Relaxed surfaces of Cs2NaVO4 (P21/m)

Miller indices refer to the conventional cell with roughly a = 6.1 Å, b = 6.2 Å, c = 8.3 Å, beta = 92.7°. A slab's termination, or an adsorbate's site, needn't be the most stable one. Unless it was free, the lattice is the bulk crystal's, which may come from another functional.

A (10-1) slab (12 Cs, 6 Na, 24 O and 6 V atoms), relaxed in r2SCAN:
48
Lattice="6.1598 0 0 0 10.0302 0 0 0 31.131" pbc="T T F"
Cs 4.62 8.281 8.284
O 1.54 8.354 8.572
Cs 1.54 5.392 9.068
O 4.62 5.665 9.799
Na 4.62 1.451 10.022
V 1.54 9.008 10.143
O 0.13 9.979 10.408
O 2.95 9.979 10.408
O 3.242 3.329 10.612
O 5.998 3.329 10.612
V 4.62 4.326 10.862
Na 1.54 1.858 11.15
O 1.54 7.694 11.245
Cs 4.62 7.839 12.008
O 4.62 4.881 12.491
Cs 1.54 5.066 12.873
Cs 4.62 1.746 13.314
O 1.54 1.932 13.603
Cs 1.54 8.965 14.076
Na 4.62 4.872 14.812
O 4.62 9.081 14.861
V 1.54 2.451 15.243
O 0.152 3.424 15.546
O 2.928 3.424 15.546
O 3.232 6.742 15.585
O 6.008 6.742 15.585
V 4.62 7.715 15.888
O 1.54 1.085 16.27
Na 1.54 5.294 16.319
Cs 4.62 1.201 17.055
O 4.62 8.234 17.528
Cs 1.54 8.42 17.817
Cs 4.62 5.1 18.258
O 1.54 5.284 18.64
Cs 1.54 2.327 19.123
O 4.62 2.472 19.886
Na 4.62 8.308 19.981
V 1.54 5.84 20.269
O 0.162 6.837 20.519
O 2.918 6.837 20.519
O 3.21 0.187 20.723
O 6.03 0.187 20.723
V 4.62 1.157 20.988
Na 1.54 8.715 21.109
O 1.54 4.501 21.332
Cs 4.62 4.774 22.063
O 4.62 1.812 22.559
Cs 1.54 1.885 22.847

A (011) slab (12 Cs, 6 Na, 24 O and 6 V atoms), relaxed in r2SCAN:
48
Lattice="6.048 0 0 0.4281 10.3424 0 0 0 30.5628" pbc="T T F"
Cs 5.151 7.618 8.311
Cs 4.147 1.587 8.873
O 3.852 4.726 8.872
O 1.048 0.844 9.328
Na 2.181 6.159 9.531
O 2.113 8.427 9.52
O 6.266 5.41 10.124
V 1.325 9.785 10.259
V 4.652 4.885 10.367
O 5.685 9.434 10.476
O 4.619 3.404 11.231
O 3.797 6.113 11.231
Cs 1.558 2.964 11.503
Na 3.772 8.436 11.465
O 2.045 10.044 11.805
Cs 0.798 7.1 12.593
Cs 4.755 0.936 13.061
O 3.891 8.23 13.79
Cs 4.001 4.957 14.019
Na 2.21 9.94 14.173
O 0.953 4.558 14.311
O 1.816 1.888 14.477
O 6.301 9.007 15.006
V 0.946 3.143 15.269
V 4.673 8.527 15.294
O 5.367 2.663 15.557
O 3.804 9.782 16.086
O 4.666 7.112 16.252
Na 3.41 1.73 16.39
Cs 1.619 6.712 16.544
O 1.729 3.44 16.773
Cs 0.437 0.391 17.501
Cs 4.822 4.57 17.97
O 3.575 1.625 18.758
Na 1.848 3.234 19.098
Cs 4.062 8.706 19.059
O 1.823 5.557 19.332
O 1.001 8.265 19.332
O 5.982 2.235 20.087
V 0.968 6.784 20.195
V 4.295 1.884 20.304
O 5.402 6.259 20.439
O 3.506 3.242 21.043
Na 3.439 5.511 21.032
O 4.144 0.483 21.235
O 1.768 6.944 21.691
Cs 1.473 10.083 21.69
Cs 0.469 4.052 22.252

A (100) slab (8 Cs, 4 Na, 16 O and 4 V atoms), relaxed in r2SCAN:
32
Lattice="6.1598 0 0 0 8.319 0 0 0 26.8972" pbc="T T F"
Na 1.54 8.186 8.357
Cs 1.54 3.731 8.464
O 3.202 1.216 8.627
O 6.037 1.216 8.627
O 4.62 3.555 9.279
V 4.62 1.849 9.351
Cs 4.62 6.661 9.571
O 1.54 6.496 9.849
O 4.62 1.359 11.009
Cs 1.54 1.237 11.403
V 1.54 5.993 11.506
O 1.54 4.292 11.573
Cs 4.62 3.989 12.277
O 0.157 6.621 12.313
O 2.923 6.621 12.313
Na 4.62 8.187 12.741
Na 1.54 7.517 14.156
O 3.237 0.764 14.584
O 6.003 0.764 14.584
Cs 1.54 3.397 14.62
O 4.62 3.093 15.324
V 4.62 1.392 15.391
Cs 4.62 6.148 15.494
O 1.54 6.027 15.888
O 4.62 0.889 17.048
Cs 1.54 0.725 17.326
V 1.54 5.537 17.546
O 1.54 3.83 17.619
O 0.122 6.169 18.27
O 2.958 6.169 18.27
Cs 4.62 3.654 18.434
Na 4.62 7.518 18.54

A (101) slab (12 Cs, 6 Na, 24 O and 6 V atoms), relaxed in r2SCAN:
48
Lattice="6.1598 0 0 0 10.5339 0 0 0 29.698" pbc="T T F"
Na 1.54 4.404 8.427
Cs 4.62 2.485 8.697
O 1.54 2.191 8.831
O 1.54 9.892 8.863
Cs 4.62 9.148 9.153
O 3.22 5.406 9.363
O 6.019 5.406 9.363
V 1.54 0.76 9.804
V 4.62 5.48 10.336
O 0.14 0.762 10.824
O 2.94 0.762 10.824
Cs 1.54 7.538 10.879
O 4.62 6.936 11.247
O 4.62 4.106 11.384
Cs 1.54 3.765 11.76
Na 4.62 1.877 12.025
Na 1.54 0.571 12.871
Cs 4.62 9.223 13.291
O 1.54 8.936 13.65
O 1.54 6.141 13.688
O 3.233 1.727 14.017
O 6.006 1.727 14.017
Cs 4.62 5.509 14.004
V 1.54 7.545 14.659
V 4.62 1.747 15.039
Cs 1.54 3.783 15.694
O 0.153 7.565 15.681
O 2.927 7.565 15.681
O 4.62 0.357 16.048
O 4.62 3.151 16.01
Cs 1.54 0.069 16.407
Na 4.62 8.721 16.827
Na 1.54 7.415 17.673
Cs 4.62 5.528 17.938
O 1.54 5.186 18.314
O 1.54 2.357 18.451
Cs 4.62 1.754 18.819
O 3.22 8.53 18.874
O 6.02 8.53 18.874
V 1.54 3.812 19.362
V 4.62 8.532 19.894
O 0.14 3.887 20.335
O 2.939 3.887 20.335
Cs 1.54 0.144 20.545
O 4.62 9.934 20.835
O 4.62 7.102 20.867
Cs 1.54 6.808 21.001
Na 4.62 4.888 21.271

A (001) slab (8 Cs, 4 Na, 16 O and 4 V atoms), relaxed in r2SCAN:
32
Lattice="6.048 0 0 0 6.1598 0 0 0 32.8069" pbc="T T F"
Cs 1.832 4.62 8.372
O 0.976 1.54 8.534
V 0.914 1.54 10.216
O 1.713 0.125 10.837
O 5.344 1.54 10.793
O 1.713 2.955 10.837
Cs 4.894 4.62 10.846
Na 3.383 1.54 11.956
Na 1.85 4.62 12.468
O 3.5 3.236 13.608
O 3.5 6.004 13.608
Cs 0.435 1.54 13.729
O 5.942 4.62 13.733
V 4.297 4.62 14.246
O 4.225 4.62 15.952
Cs 3.595 1.54 16.276
Cs 1.169 4.62 16.531
O 0.538 1.54 16.855
V 0.467 1.54 18.561
O 4.87 1.54 19.074
Cs 4.328 4.62 19.078
O 1.263 0.156 19.199
O 1.263 2.924 19.199
Na 2.913 1.54 20.339
Na 1.381 4.62 20.851
Cs 5.917 1.54 21.961
O 3.05 3.204 21.97
O 5.468 4.62 22.014
O 3.05 6.035 21.97
V 3.85 4.62 22.591
O 3.787 4.62 24.273
Cs 2.932 1.54 24.435

A (10-1) slab (16 Cs, 8 Na, 32 O and 8 V atoms), relaxed in r2SCAN with the first 26 atoms held:
64
Lattice="6.1598 0 0 0 10.0302 0 0 0 36.1405" pbc="T T F"
Na 4.62 4.813 14.79
O 4.62 9.066 14.841
V 1.54 2.495 15.301
O 3.234 6.71 15.492
O 6.005 6.71 15.492
O 0.154 3.456 15.639
O 2.926 3.456 15.639
V 4.62 7.671 15.83
O 1.54 1.1 16.29
Na 1.54 5.353 16.341
Cs 4.62 1.161 17.013
O 4.62 8.147 17.484
Cs 1.54 8.52 17.931
Cs 4.62 5.034 18.209
O 1.54 5.408 18.657
Cs 1.54 2.364 19.128
Na 4.62 8.202 19.8
O 4.62 2.424 19.85
V 1.54 5.883 20.311
O 3.234 0.068 20.502
O 6.005 0.068 20.502
O 0.154 6.845 20.648
O 2.926 6.845 20.648
V 4.62 1.03 20.839
O 1.54 4.489 21.3
Na 1.54 8.741 21.35
Cs 4.62 8.281 8.306
O 1.54 8.371 8.596
Cs 1.54 5.398 9.08
O 4.62 5.663 9.804
Na 4.62 1.445 10.013
V 1.54 9.017 10.171
O 0.13 9.986 10.443
O 2.95 9.986 10.443
O 3.243 3.318 10.595
O 5.997 3.318 10.595
V 4.62 4.312 10.854
Na 1.54 1.873 11.168
O 1.54 7.697 11.264
Cs 4.62 7.815 12.022
O 4.62 4.847 12.488
Cs 1.54 5.101 12.902
Cs 4.62 1.725 13.295
O 1.54 2.008 13.649
Cs 1.54 8.989 14.1
Cs 4.62 4.565 22.04
O 4.62 1.517 22.491
Cs 1.54 1.8 22.846
Cs 4.62 8.454 23.238
O 1.54 8.707 23.652
Cs 1.54 5.74 24.119
O 4.62 5.858 24.876
Na 4.62 1.651 24.973
V 1.54 9.243 25.287
O 0.163 0.206 25.545
O 2.917 0.206 25.545
O 3.21 3.569 25.697
O 6.03 3.569 25.697
V 4.62 4.538 25.969
Na 1.54 2.079 26.127
O 1.54 7.892 26.337
Cs 4.62 8.157 27.06
O 4.62 5.184 27.544
Cs 1.54 5.274 27.835
